Relaxed structures from a DFT study of an adlayer of SiH3 on Co/Si-terminated CoSi(100)

They can include metastable forms and reference structures, such as a clean host or a free molecule. Learned potentials proposed many of the starting structures, and made any amorphous part.

A slab (Co48H3Si49), relaxed in rev-vdW-DF2 with the first 48 atoms held:
100
Lattice="12.4992 0 0 -3.1248 9.3744 0 0 0 25" pbc="T T F"
Co 0 2.219 6
Co 6.25 2.219 6
Co 3.125 5.344 6
Co 9.374 5.344 6
Co 0 8.469 6
Co 6.25 8.469 6
Si 0.983 0 6.055
Si 7.232 0 6.055
Si 4.107 3.125 6.055
Si 10.357 3.125 6.055
Si 0.983 6.25 6.055
Si 7.232 6.25 6.055
Si 4.687 0.58 6.874
Si 10.937 0.58 6.874
Co 2.468 1.562 6.929
Co 8.718 1.562 6.929
Si 1.562 3.704 6.874
Si 7.812 3.704 6.874
Co -0.657 4.687 6.929
Co 5.593 4.687 6.929
Si -1.562 6.829 6.874
Si 4.687 6.829 6.874
Co 2.468 7.812 6.929
Co 8.718 7.812 6.929
Co 4.687 2.468 8.21
Co 10.937 2.468 8.21
Co 1.562 5.593 8.21
Co 7.812 5.593 8.21
Co -1.562 8.718 8.21
Co 4.687 8.718 8.21
Si 0.58 1.562 8.264
Si 6.829 1.562 8.264
Si 3.704 4.687 8.264
Si 9.954 4.687 8.264
Si 0.58 7.812 8.264
Si 6.829 7.812 8.264
Co 5.344 0 9.139
Co 11.594 0 9.139
Si 3.125 0.983 9.084
Si 9.374 0.983 9.084
Co 2.219 3.125 9.139
Co 8.469 3.125 9.139
Si 0 4.107 9.084
Si 6.25 4.107 9.084
Co -0.906 6.25 9.139
Co 5.344 6.25 9.139
Si 3.125 7.232 9.084
Si 9.374 7.232 9.084
Co 0.009 2.212 10.421
Co 6.26 2.212 10.423
Co 3.138 5.345 10.424
Co 9.392 5.352 10.43
Co 0 8.462 10.441
Co 6.259 8.465 10.421
Si 4.107 3.123 10.492
Si 10.357 3.129 10.479
Si 0.985 6.253 10.497
Si 7.231 6.253 10.493
Si -2.142 9.366 10.51
Si 4.11 9.368 10.495
Si 4.698 0.567 11.302
Si 10.945 0.563 11.311
Co 2.487 1.528 11.321
Co 8.735 1.531 11.307
Si 1.573 3.711 11.286
Si 7.816 3.683 11.302
Co -0.639 4.663 11.298
Co 5.606 4.658 11.31
Si -1.544 6.834 11.306
Si 4.701 6.82 11.304
Co 2.496 7.785 11.314
Co 8.731 7.807 11.333
Co 4.739 2.488 12.607
Co 10.962 2.485 12.59
Co 1.613 5.619 12.618
Co 7.843 5.587 12.596
Co 4.758 8.742 12.623
Si 0.574 1.607 12.739
Co -1.489 8.758 12.725
Si 6.862 1.547 12.837
Si 9.992 4.641 12.84
Si 3.74 4.675 12.859
Si 0.632 7.783 12.858
Si 6.875 7.795 12.871
Co 2.205 3.088 13.376
Co 8.466 3.056 13.418
Co -0.925 6.198 13.404
Co 5.349 6.199 13.401
Si 9.436 7.094 13.413
Co 2.232 9.319 13.401
Si 3.25 0.947 13.475
Si 9.48 0.942 13.466
Si 0.09 4.076 13.46
Si 6.34 4.059 13.477
Si 3.237 7.197 13.477
Co 8.534 9.29 13.508
Si -2.201 9.237 14.939
H 11.697 0.062 15.082
H 1.317 1.156 15.61
H -1.905 8.167 15.946

A slab (Co48H3Si49), relaxed in rev-vdW-DF2 with the first 48 atoms held:
100
Lattice="12.4992 0 0 -3.1248 9.3744 0 0 0 25" pbc="T T F"
Co 0 2.219 6
Co 6.25 2.219 6
Co 3.125 5.344 6
Co 9.374 5.344 6
Co 0 8.469 6
Co 6.25 8.469 6
Si 0.983 0 6.055
Si 7.232 0 6.055
Si 4.107 3.125 6.055
Si 10.357 3.125 6.055
Si 0.983 6.25 6.055
Si 7.232 6.25 6.055
Si 4.687 0.58 6.874
Si 10.937 0.58 6.874
Co 2.468 1.562 6.929
Co 8.718 1.562 6.929
Si 1.562 3.704 6.874
Si 7.812 3.704 6.874
Co -0.657 4.687 6.929
Co 5.593 4.687 6.929
Si -1.562 6.829 6.874
Si 4.687 6.829 6.874
Co 2.468 7.812 6.929
Co 8.718 7.812 6.929
Co 4.687 2.468 8.21
Co 10.937 2.468 8.21
Co 1.562 5.593 8.21
Co 7.812 5.593 8.21
Co -1.562 8.718 8.21
Co 4.687 8.718 8.21
Si 0.58 1.562 8.264
Si 6.829 1.562 8.264
Si 3.704 4.687 8.264
Si 9.954 4.687 8.264
Si 0.58 7.812 8.264
Si 6.829 7.812 8.264
Co 5.344 0 9.139
Co 11.594 0 9.139
Si 3.125 0.983 9.084
Si 9.374 0.983 9.084
Co 2.219 3.125 9.139
Co 8.469 3.125 9.139
Si 0 4.107 9.084
Si 6.25 4.107 9.084
Co -0.906 6.25 9.139
Co 5.344 6.25 9.139
Si 3.125 7.232 9.084
Si 9.374 7.232 9.084
Co 0.009 2.216 10.421
Co 6.26 2.227 10.44
Co 3.137 5.342 10.422
Co 9.387 5.334 10.419
Co 0.016 8.465 10.43
Co 6.246 8.463 10.44
Si 0.987 0.002 10.486
Si 7.231 0.003 10.505
Si 4.111 3.134 10.506
Si 10.354 3.123 10.492
Si 0.981 6.246 10.485
Si 7.236 6.245 10.484
Si 4.691 0.58 11.308
Si 10.942 0.575 11.293
Co 2.488 1.536 11.307
Co 8.726 1.522 11.334
Si 1.568 3.685 11.3
Si 7.82 3.691 11.307
Co -0.641 4.659 11.312
Si -1.556 6.814 11.301
Si 4.696 6.843 11.296
Co 2.493 7.8 11.289
Co 8.751 7.784 11.289
Co 5.59 4.704 11.359
Co 4.736 2.491 12.634
Co 10.982 2.491 12.605
Co 1.589 5.594 12.599
Co 7.865 5.606 12.598
Co -1.523 8.74 12.602
Si 0.609 1.548 12.842
Si 9.984 4.671 12.844
Si 0.587 7.803 12.827
Si 6.909 7.766 12.768
Co 4.742 8.697 12.752
Si 6.86 1.545 12.866
Si 3.738 4.655 12.87
Co 2.21 3.069 13.406
Co 8.461 3.08 13.413
Co -0.915 6.196 13.405
Si 3.099 7.136 13.38
Co 2.203 9.307 13.414
Co 8.464 9.322 13.383
Si 3.214 0.946 13.472
Si 9.484 0.959 13.484
Si 0.089 4.059 13.478
Si 6.351 4.079 13.494
Co 5.341 6.215 13.52
Si 9.47 7.198 13.474
Si 5.109 7.951 14.975
H 5.429 6.243 15.096
H 6.31 8.47 15.716
H 3.969 8.059 15.948

A slab (Co48H3Si49), relaxed in rev-vdW-DF2 with the first 48 atoms held:
100
Lattice="12.4992 0 0 -3.1248 9.3744 0 0 0 25" pbc="T T F"
Co 0 2.219 6
Co 6.25 2.219 6
Co 3.125 5.344 6
Co 9.374 5.344 6
Co 0 8.469 6
Co 6.25 8.469 6
Si 0.983 0 6.055
Si 7.232 0 6.055
Si 4.107 3.125 6.055
Si 10.357 3.125 6.055
Si 0.983 6.25 6.055
Si 7.232 6.25 6.055
Si 4.687 0.58 6.874
Si 10.937 0.58 6.874
Co 2.468 1.562 6.929
Co 8.718 1.562 6.929
Si 1.562 3.704 6.874
Si 7.812 3.704 6.874
Co -0.657 4.687 6.929
Co 5.593 4.687 6.929
Si -1.562 6.829 6.874
Si 4.687 6.829 6.874
Co 2.468 7.812 6.929
Co 8.718 7.812 6.929
Co 4.687 2.468 8.21
Co 10.937 2.468 8.21
Co 1.562 5.593 8.21
Co 7.812 5.593 8.21
Co -1.562 8.718 8.21
Co 4.687 8.718 8.21
Si 0.58 1.562 8.264
Si 6.829 1.562 8.264
Si 3.704 4.687 8.264
Si 9.954 4.687 8.264
Si 0.58 7.812 8.264
Si 6.829 7.812 8.264
Co 5.344 0 9.139
Co 11.594 0 9.139
Si 3.125 0.983 9.084
Si 9.374 0.983 9.084
Co 2.219 3.125 9.139
Co 8.469 3.125 9.139
Si 0 4.107 9.084
Si 6.25 4.107 9.084
Co -0.906 6.25 9.139
Co 5.344 6.25 9.139
Si 3.125 7.232 9.084
Si 9.374 7.232 9.084
Co 0.008 2.213 10.425
Co 6.265 2.216 10.423
Co 9.389 5.343 10.425
Co 3.14 5.359 10.43
Co 0.014 8.467 10.425
Co 6.263 8.464 10.419
Si 4.11 3.126 10.481
Si 10.357 3.122 10.494
Si 7.236 6.248 10.491
Si 0.985 6.258 10.501
Si -2.142 9.371 10.492
Si 4.105 9.373 10.496
Si 4.702 0.574 11.315
Si 10.939 0.566 11.304
Co 2.477 1.542 11.3
Co 8.735 1.534 11.307
Si 1.564 3.693 11.298
Si 7.824 3.691 11.3
Co -0.641 4.662 11.309
Co 5.613 4.657 11.308
Si -1.553 6.822 11.302
Si 4.706 6.815 11.304
Co 8.735 7.785 11.313
Co 2.474 7.804 11.386
Co 4.726 2.494 12.59
Co 10.977 2.483 12.613
Co 1.61 5.59 12.605
Co 7.868 5.61 12.605
Co -1.512 8.746 12.615
Co 4.717 8.716 12.593
Si 0.6 1.546 12.838
Si 6.855 1.538 12.846
Si 3.735 4.655 12.837
Si 9.989 4.667 12.845
Si 0.608 7.797 12.844
Si 6.851 7.795 12.846
Si 3.199 0.967 13.446
Co 2.209 3.066 13.412
Co 8.464 3.067 13.403
Co -0.911 6.202 13.403
Co 5.377 6.165 13.394
Co 8.457 9.318 13.41
Si 9.454 0.93 13.468
Si 6.359 4.049 13.462
Si 0.09 4.07 13.472
Si 3.25 7.103 13.54
Si 9.477 7.194 13.469
Co 2.203 9.357 13.523
H 5.374 0.386 15.07
Si 2.66 8.203 15.506
H 1.521 7.702 16.334
H 3.837 8.495 16.376

A slab (Co48H3Si49), relaxed in rev-vdW-DF2 with the first 48 atoms held:
100
Lattice="12.4992 0 0 -3.1248 9.3744 0 0 0 25" pbc="T T F"
Co 0 2.219 6
Co 6.25 2.219 6
Co 3.125 5.344 6
Co 9.374 5.344 6
Co 0 8.469 6
Co 6.25 8.469 6
Si 0.983 0 6.055
Si 7.232 0 6.055
Si 4.107 3.125 6.055
Si 10.357 3.125 6.055
Si 0.983 6.25 6.055
Si 7.232 6.25 6.055
Si 4.687 0.58 6.874
Si 10.937 0.58 6.874
Co 2.468 1.562 6.929
Co 8.718 1.562 6.929
Si 1.562 3.704 6.874
Si 7.812 3.704 6.874
Co -0.657 4.687 6.929
Co 5.593 4.687 6.929
Si -1.562 6.829 6.874
Si 4.687 6.829 6.874
Co 2.468 7.812 6.929
Co 8.718 7.812 6.929
Co 4.687 2.468 8.21
Co 10.937 2.468 8.21
Co 1.562 5.593 8.21
Co 7.812 5.593 8.21
Co -1.562 8.718 8.21
Co 4.687 8.718 8.21
Si 0.58 1.562 8.264
Si 6.829 1.562 8.264
Si 3.704 4.687 8.264
Si 9.954 4.687 8.264
Si 0.58 7.812 8.264
Si 6.829 7.812 8.264
Co 5.344 0 9.139
Co 11.594 0 9.139
Si 3.125 0.983 9.084
Si 9.374 0.983 9.084
Co 2.219 3.125 9.139
Co 8.469 3.125 9.139
Si 0 4.107 9.084
Si 6.25 4.107 9.084
Co -0.906 6.25 9.139
Co 5.344 6.25 9.139
Si 3.125 7.232 9.084
Si 9.374 7.232 9.084
Co 0.014 2.213 10.42
Co 6.261 2.217 10.426
Co 3.135 5.34 10.424
Co 9.387 5.348 10.428
Co 0.018 8.465 10.421
Co 6.262 8.471 10.417
Si 0.984 0.003 10.486
Si 7.233 0 10.495
Si 4.107 3.124 10.492
Si 10.359 3.117 10.49
Si 0.986 6.245 10.492
Si 7.235 6.256 10.495
Si 4.692 0.571 11.302
Si 10.942 0.556 11.338
Co 2.484 1.536 11.306
Co 8.727 1.538 11.326
Si 1.566 3.69 11.303
Si 7.815 3.709 11.297
Co -0.639 4.654 11.305
Co 5.605 4.667 11.306
Si -1.543 6.813 11.298
Si 4.693 6.821 11.298
Co 2.489 7.787 11.31
Co 8.727 7.804 11.343
Co 4.725 2.493 12.609
Co 10.961 2.453 12.591
Co 1.605 5.606 12.611
Co 7.859 5.63 12.615
Co -1.498 8.729 12.585
Co 4.739 8.731 12.608
Si 0.6 1.524 12.844
Si 6.842 1.555 12.836
Si 3.727 4.667 12.847
Si 9.994 4.656 12.845
Si 0.617 7.79 12.841
Si 6.855 7.798 12.845
Co 2.201 3.065 13.405
Co 8.433 3.116 13.388
Co -0.894 6.184 13.4
Co 5.332 6.2 13.404
Co 2.211 9.323 13.406
Si 3.217 0.945 13.467
Si 0.081 4.04 13.465
Si 6.334 4.087 13.46
Si 3.22 7.195 13.468
Si 9.511 7.153 13.466
Co 8.546 9.23 13.52
Si 9.356 0.994 13.554
H 8.932 9.243 15.055
Si 10.527 0.412 15.468
H 10.921 1.579 16.311
H 6.834 8.689 16.309

A slab (Co48H6Si50), relaxed in rev-vdW-DF2 with the first 48 atoms held:
104
Lattice="12.4992 0 0 -3.1248 9.3744 0 0 0 25" pbc="T T F"
Co 0 2.219 6
Co 6.25 2.219 6
Co 3.125 5.344 6
Co 9.374 5.344 6
Co 0 8.469 6
Co 6.25 8.469 6
Si 0.983 0 6.055
Si 7.232 0 6.055
Si 4.107 3.125 6.055
Si 10.357 3.125 6.055
Si 0.983 6.25 6.055
Si 7.232 6.25 6.055
Si 4.687 0.58 6.874
Si 10.937 0.58 6.874
Co 2.468 1.562 6.929
Co 8.718 1.562 6.929
Si 1.562 3.704 6.874
Si 7.812 3.704 6.874
Co -0.657 4.687 6.929
Co 5.593 4.687 6.929
Si -1.562 6.829 6.874
Si 4.687 6.829 6.874
Co 2.468 7.812 6.929
Co 8.718 7.812 6.929
Co 4.687 2.468 8.21
Co 10.937 2.468 8.21
Co 1.562 5.593 8.21
Co 7.812 5.593 8.21
Co -1.562 8.718 8.21
Co 4.687 8.718 8.21
Si 0.58 1.562 8.264
Si 6.829 1.562 8.264
Si 3.704 4.687 8.264
Si 9.954 4.687 8.264
Si 0.58 7.812 8.264
Si 6.829 7.812 8.264
Co 5.344 0 9.139
Co 11.594 0 9.139
Si 3.125 0.983 9.084
Si 9.374 0.983 9.084
Co 2.219 3.125 9.139
Co 8.469 3.125 9.139
Si 0 4.107 9.084
Si 6.25 4.107 9.084
Co -0.906 6.25 9.139
Co 5.344 6.25 9.139
Si 3.125 7.232 9.084
Si 9.374 7.232 9.084
Co 0.009 2.21 10.419
Co 6.244 2.208 10.438
Co 3.137 5.347 10.424
Co 9.386 5.339 10.421
Co 0.013 8.475 10.423
Co 6.251 8.465 10.438
Si 0.984 0 10.497
Si 4.107 3.119 10.498
Si 10.358 3.117 10.496
Si 0.98 6.259 10.478
Si 7.233 6.252 10.497
Si 4.109 9.37 10.511
Si 4.704 0.58 11.313
Si 10.955 0.567 11.302
Co 8.747 1.526 11.321
Co 2.484 1.552 11.331
Si 1.566 3.677 11.307
Si 7.826 3.707 11.284
Co -0.645 4.651 11.303
Co 5.615 4.654 11.306
Si -1.554 6.807 11.3
Si 4.707 6.85 11.288
Co 2.48 7.814 11.319
Co 8.74 7.782 11.31
Co 11.014 2.489 12.622
Co 1.57 5.586 12.576
Co 7.864 5.616 12.615
Co -1.511 8.711 12.608
Co 4.741 2.503 12.715
Si 3.702 4.701 12.716
Co 4.762 8.766 12.731
Si 6.847 1.597 12.751
Si 0.633 1.543 12.879
Si 9.992 4.676 12.86
Si 0.625 7.765 12.861
Si 6.885 7.787 12.876
Si 3.201 0.846 13.414
Co 8.474 3.081 13.37
Co -0.901 6.182 13.408
Co 5.31 6.211 13.369
Si 3.173 7.099 13.397
Co 8.488 9.318 13.394
Si 9.511 0.946 13.479
Co 2.29 3.022 13.518
Si 0.097 4.057 13.462
Si 6.367 4.073 13.468
Si 9.476 7.18 13.475
Co 2.262 9.287 13.498
Si 4.044 3.058 14.943
Si 4.036 9.223 14.934
H 5.432 -0.001 15.073
H 2.293 3.198 15.08
H 7.526 1.148 15.611
H 4.384 4.381 15.583
H 4.33 8.156 15.944
H 4.369 2.022 15.971

A slab (Co48H6Si50), relaxed in rev-vdW-DF2 with the first 48 atoms held:
104
Lattice="12.4992 0 0 -3.1248 9.3744 0 0 0 25" pbc="T T F"
Co 0 2.219 6
Co 6.25 2.219 6
Co 3.125 5.344 6
Co 9.374 5.344 6
Co 0 8.469 6
Co 6.25 8.469 6
Si 0.983 0 6.055
Si 7.232 0 6.055
Si 4.107 3.125 6.055
Si 10.357 3.125 6.055
Si 0.983 6.25 6.055
Si 7.232 6.25 6.055
Si 4.687 0.58 6.874
Si 10.937 0.58 6.874
Co 2.468 1.562 6.929
Co 8.718 1.562 6.929
Si 1.562 3.704 6.874
Si 7.812 3.704 6.874
Co -0.657 4.687 6.929
Co 5.593 4.687 6.929
Si -1.562 6.829 6.874
Si 4.687 6.829 6.874
Co 2.468 7.812 6.929
Co 8.718 7.812 6.929
Co 4.687 2.468 8.21
Co 10.937 2.468 8.21
Co 1.562 5.593 8.21
Co 7.812 5.593 8.21
Co -1.562 8.718 8.21
Co 4.687 8.718 8.21
Si 0.58 1.562 8.264
Si 6.829 1.562 8.264
Si 3.704 4.687 8.264
Si 9.954 4.687 8.264
Si 0.58 7.812 8.264
Si 6.829 7.812 8.264
Co 5.344 0 9.139
Co 11.594 0 9.139
Si 3.125 0.983 9.084
Si 9.374 0.983 9.084
Co 2.219 3.125 9.139
Co 8.469 3.125 9.139
Si 0 4.107 9.084
Si 6.25 4.107 9.084
Co -0.906 6.25 9.139
Co 5.344 6.25 9.139
Si 3.125 7.232 9.084
Si 9.374 7.232 9.084
Co 0.007 2.207 10.419
Co 6.257 2.207 10.419
Co 3.145 5.355 10.427
Co 9.394 5.355 10.427
Co -0.003 8.462 10.436
Co 6.247 8.462 10.436
Si 4.106 3.128 10.479
Si 10.356 3.128 10.479
Si 0.983 6.258 10.495
Si 7.233 6.258 10.495
Si -2.14 9.36 10.513
Si 4.109 9.361 10.513
Si 4.7 0.559 11.311
Si 10.949 0.559 11.311
Co 2.485 1.522 11.316
Co 8.735 1.522 11.316
Si 1.57 3.7 11.283
Si 7.82 3.7 11.283
Co -0.643 4.66 11.296
Co 5.607 4.66 11.296
Si -1.538 6.835 11.306
Si 4.712 6.835 11.306
Co 2.489 7.806 11.331
Co 8.739 7.806 11.331
Co 4.715 2.484 12.587
Co 10.965 2.484 12.587
Co 1.595 5.595 12.6
Co 7.844 5.595 12.6
Si 0.576 1.61 12.742
Si 6.825 1.61 12.742
Co -1.459 8.763 12.741
Co 4.791 8.763 12.741
Si 3.749 4.648 12.86
Si 9.998 4.648 12.86
Si 0.652 7.785 12.888
Si 6.901 7.784 12.887
Co 2.207 3.076 13.381
Co 8.456 3.076 13.381
Co -0.914 6.2 13.396
Co 5.335 6.2 13.396
Si 3.201 7.095 13.415
Si 9.451 7.095 13.415
Si 3.255 0.951 13.47
Si 9.504 0.951 13.47
Si 0.082 4.065 13.462
Si 6.332 4.065 13.462
Co 2.304 9.286 13.505
Co 8.553 9.286 13.505
Si -2.195 9.249 14.944
Si 4.055 9.25 14.944
H 5.429 0.043 15.075
H 11.678 0.042 15.075
H 1.302 1.167 15.629
H 7.552 1.167 15.631
H -1.898 8.176 15.947
H 4.353 8.176 15.945

A slab (Co48H6Si50), relaxed in rev-vdW-DF2 with the first 48 atoms held:
104
Lattice="12.4992 0 0 -3.1248 9.3744 0 0 0 25" pbc="T T F"
Co 0 2.219 6
Co 6.25 2.219 6
Co 3.125 5.344 6
Co 9.374 5.344 6
Co 0 8.469 6
Co 6.25 8.469 6
Si 0.983 0 6.055
Si 7.232 0 6.055
Si 4.107 3.125 6.055
Si 10.357 3.125 6.055
Si 0.983 6.25 6.055
Si 7.232 6.25 6.055
Si 4.687 0.58 6.874
Si 10.937 0.58 6.874
Co 2.468 1.562 6.929
Co 8.718 1.562 6.929
Si 1.562 3.704 6.874
Si 7.812 3.704 6.874
Co -0.657 4.687 6.929
Co 5.593 4.687 6.929
Si -1.562 6.829 6.874
Si 4.687 6.829 6.874
Co 2.468 7.812 6.929
Co 8.718 7.812 6.929
Co 4.687 2.468 8.21
Co 10.937 2.468 8.21
Co 1.562 5.593 8.21
Co 7.812 5.593 8.21
Co -1.562 8.718 8.21
Co 4.687 8.718 8.21
Si 0.58 1.562 8.264
Si 6.829 1.562 8.264
Si 3.704 4.687 8.264
Si 9.954 4.687 8.264
Si 0.58 7.812 8.264
Si 6.829 7.812 8.264
Co 5.344 0 9.139
Co 11.594 0 9.139
Si 3.125 0.983 9.084
Si 9.374 0.983 9.084
Co 2.219 3.125 9.139
Co 8.469 3.125 9.139
Si 0 4.107 9.084
Si 6.25 4.107 9.084
Co -0.906 6.25 9.139
Co 5.344 6.25 9.139
Si 3.125 7.232 9.084
Si 9.374 7.232 9.084
Co -0.001 2.208 10.438
Co 6.258 2.209 10.422
Co 3.143 5.347 10.428
Co 9.383 5.339 10.419
Co 0.011 8.468 10.421
Co 6.251 8.472 10.444
Si 4.11 3.122 10.482
Si 10.356 3.114 10.508
Si 0.981 6.252 10.49
Si 7.233 6.257 10.483
Si -2.14 9.373 10.499
Si 4.106 9.371 10.511
Si 4.703 0.564 11.316
Si 10.956 0.582 11.302
Co 2.494 1.529 11.306
Co 8.733 1.546 11.337
Si 1.573 3.679 11.299
Si 7.823 3.699 11.297
Co -0.642 4.65 11.318
Co 5.609 4.657 11.292
Si -1.547 6.837 11.284
Si 4.707 6.825 11.302
Co 2.476 7.806 11.327
Co 8.743 7.788 11.299
Co 4.737 2.487 12.604
Co 1.592 5.583 12.591
Co 7.836 5.613 12.594
Co -1.493 8.747 12.628
Co 11.014 2.508 12.717
Si 9.949 4.741 12.74
Co 4.74 8.725 12.718
Si 6.844 1.603 12.781
Si 3.748 4.64 12.843
Si 0.634 1.537 12.859
Si 0.625 7.799 12.882
Si 6.888 7.76 12.859
Si 9.464 0.86 13.42
Co 2.235 3.053 13.41
Co -0.913 6.212 13.369
Co 5.326 6.186 13.413
Si 3.173 7.071 13.394
Co 8.464 9.322 13.395
Si 3.24 0.944 13.467
Co 8.519 3.067 13.481
Si 0.118 4.055 13.477
Si 6.341 4.073 13.452
Si 9.474 7.201 13.461
Co 2.287 9.284 13.516
Si 10.276 3.022 14.927
Si 4.028 9.109 14.96
H 5.434 0.025 15.09
H 8.556 3.191 15.059
H 10.661 4.32 15.592
H 7.611 0.952 15.709
H 10.572 1.96 15.944
H 4.25 7.971 15.912

A slab (Co48H6Si50), relaxed in rev-vdW-DF2 with the first 48 atoms held:
104
Lattice="12.4992 0 0 -3.1248 9.3744 0 0 0 25" pbc="T T F"
Co 0 2.219 6
Co 6.25 2.219 6
Co 3.125 5.344 6
Co 9.374 5.344 6
Co 0 8.469 6
Co 6.25 8.469 6
Si 0.983 0 6.055
Si 7.232 0 6.055
Si 4.107 3.125 6.055
Si 10.357 3.125 6.055
Si 0.983 6.25 6.055
Si 7.232 6.25 6.055
Si 4.687 0.58 6.874
Si 10.937 0.58 6.874
Co 2.468 1.562 6.929
Co 8.718 1.562 6.929
Si 1.562 3.704 6.874
Si 7.812 3.704 6.874
Co -0.657 4.687 6.929
Co 5.593 4.687 6.929
Si -1.562 6.829 6.874
Si 4.687 6.829 6.874
Co 2.468 7.812 6.929
Co 8.718 7.812 6.929
Co 4.687 2.468 8.21
Co 10.937 2.468 8.21
Co 1.562 5.593 8.21
Co 7.812 5.593 8.21
Co -1.562 8.718 8.21
Co 4.687 8.718 8.21
Si 0.58 1.562 8.264
Si 6.829 1.562 8.264
Si 3.704 4.687 8.264
Si 9.954 4.687 8.264
Si 0.58 7.812 8.264
Si 6.829 7.812 8.264
Co 5.344 0 9.139
Co 11.594 0 9.139
Si 3.125 0.983 9.084
Si 9.374 0.983 9.084
Co 2.219 3.125 9.139
Co 8.469 3.125 9.139
Si 0 4.107 9.084
Si 6.25 4.107 9.084
Co -0.906 6.25 9.139
Co 5.344 6.25 9.139
Si 3.125 7.232 9.084
Si 9.374 7.232 9.084
Co 0.005 2.21 10.417
Co 6.258 2.224 10.437
Co 3.139 5.345 10.42
Co 9.393 5.344 10.422
Co 0.003 8.461 10.445
Co 6.244 8.46 10.437
Si 4.11 3.134 10.507
Si 10.352 3.128 10.479
Si 0.981 6.249 10.487
Si 7.235 6.248 10.482
Si -2.138 9.369 10.502
Si 4.107 9.373 10.505
Si 4.695 0.577 11.305
Si 10.943 0.565 11.303
Co 2.488 1.527 11.317
Co 8.725 1.515 11.328
Si 1.571 3.701 11.281
Si 7.818 3.679 11.305
Co -0.64 4.66 11.297
Si -1.543 6.829 11.301
Si 4.701 6.844 11.298
Co 2.497 7.798 11.288
Co 8.75 7.805 11.306
Co 5.583 4.703 11.36
Co 4.738 2.49 12.633
Co 10.957 2.484 12.585
Co 1.59 5.599 12.604
Co 7.844 5.581 12.582
Si 0.569 1.609 12.737
Co -1.5 8.758 12.72
Si 9.991 4.643 12.842
Si 0.609 7.793 12.848
Si 6.919 7.767 12.784
Co 4.765 8.707 12.759
Si 6.862 1.552 12.866
Si 3.743 4.657 12.888
Co 2.198 3.083 13.375
Co 8.464 3.067 13.422
Co -0.93 6.196 13.398
Si 3.111 7.134 13.375
Si 9.433 7.091 13.404
Co 2.225 9.303 13.406
Si 3.241 0.944 13.475
Si 9.486 0.957 13.48
Si 0.078 4.062 13.463
Si 6.344 4.069 13.499
Co 5.348 6.22 13.525
Co 8.529 9.285 13.485
Si -2.222 9.243 14.93
Si 5.081 7.959 14.981
H 11.663 0.036 15.056
H 5.444 6.262 15.103
H 1.285 1.165 15.603
H 6.25 8.515 15.745
H 3.922 8.031 15.934
H -1.926 8.175 15.94

A slab (Co48H12Si52), relaxed in rev-vdW-DF2 with the first 48 atoms held:
112
Lattice="12.4992 0 0 -3.1248 9.3744 0 0 0 25" pbc="T T F"
Co 0 2.219 6
Co 6.25 2.219 6
Co 3.125 5.344 6
Co 9.374 5.344 6
Co 0 8.469 6
Co 6.25 8.469 6
Si 0.983 0 6.055
Si 7.232 0 6.055
Si 4.107 3.125 6.055
Si 10.357 3.125 6.055
Si 0.983 6.25 6.055
Si 7.232 6.25 6.055
Si 4.687 0.58 6.874
Si 10.937 0.58 6.874
Co 2.468 1.562 6.929
Co 8.718 1.562 6.929
Si 1.562 3.704 6.874
Si 7.812 3.704 6.874
Co -0.657 4.687 6.929
Co 5.593 4.687 6.929
Si -1.562 6.829 6.874
Si 4.687 6.829 6.874
Co 2.468 7.812 6.929
Co 8.718 7.812 6.929
Co 4.687 2.468 8.21
Co 10.937 2.468 8.21
Co 1.562 5.593 8.21
Co 7.812 5.593 8.21
Co -1.562 8.718 8.21
Co 4.687 8.718 8.21
Si 0.58 1.562 8.264
Si 6.829 1.562 8.264
Si 3.704 4.687 8.264
Si 9.954 4.687 8.264
Si 0.58 7.812 8.264
Si 6.829 7.812 8.264
Co 5.344 0 9.139
Co 11.594 0 9.139
Si 3.125 0.983 9.084
Si 9.374 0.983 9.084
Co 2.219 3.125 9.139
Co 8.469 3.125 9.139
Si 0 4.107 9.084
Si 6.25 4.107 9.084
Co -0.906 6.25 9.139
Co 5.344 6.25 9.139
Si 3.125 7.232 9.084
Si 9.374 7.232 9.084
Co -0.003 2.199 10.437
Co 6.246 2.199 10.437
Co 3.137 5.343 10.419
Co 9.387 5.343 10.419
Co -0.002 8.471 10.436
Co 6.248 8.471 10.436
Si 4.111 3.108 10.497
Si 10.36 3.108 10.497
Si 0.98 6.26 10.478
Si 7.229 6.26 10.478
Si -2.142 9.37 10.515
Si 4.108 9.37 10.515
Si 4.712 0.579 11.315
Si 10.962 0.579 11.315
Co 2.494 1.538 11.333
Co 8.743 1.538 11.333
Si 1.574 3.684 11.291
Si 7.824 3.684 11.291
Co -0.64 4.644 11.299
Co 5.609 4.644 11.299
Si -1.541 6.844 11.281
Si 4.708 6.844 11.281
Co 2.481 7.813 11.316
Co 8.73 7.813 11.316
Co 1.564 5.587 12.578
Co 7.813 5.587 12.578
Co 4.772 2.506 12.724
Co 11.022 2.506 12.724
Si 3.702 4.705 12.707
Si 9.951 4.705 12.707
Co -1.491 8.743 12.746
Co 4.759 8.743 12.746
Si 0.622 1.593 12.791
Si 6.872 1.593 12.791
Si 0.637 7.759 12.871
Si 6.886 7.759 12.871
Si 3.234 0.867 13.425
Si 9.484 0.867 13.425
Co -0.942 6.201 13.368
Co 5.307 6.201 13.368
Si 3.166 7.076 13.382
Si 9.415 7.076 13.382
Co 2.295 3.043 13.485
Co 8.545 3.043 13.485
Si 0.107 4.068 13.469
Si 6.356 4.068 13.469
Co 2.273 9.277 13.498
Co 8.523 9.277 13.498
Si 4.027 3.094 14.938
Si 10.277 3.094 14.938
Si -2.244 9.099 14.967
Si 4.005 9.099 14.967
H 2.27 3.183 15.051
H 8.52 3.184 15.051
H 2.275 9.339 15.074
H 8.525 9.339 15.074
H 4.34 4.417 15.591
H 10.59 4.417 15.591
H 1.306 0.947 15.727
H 7.555 0.948 15.727
H -2.036 7.962 15.924
H 4.212 7.962 15.924
H 4.357 2.057 15.965
H 10.607 2.057 15.965
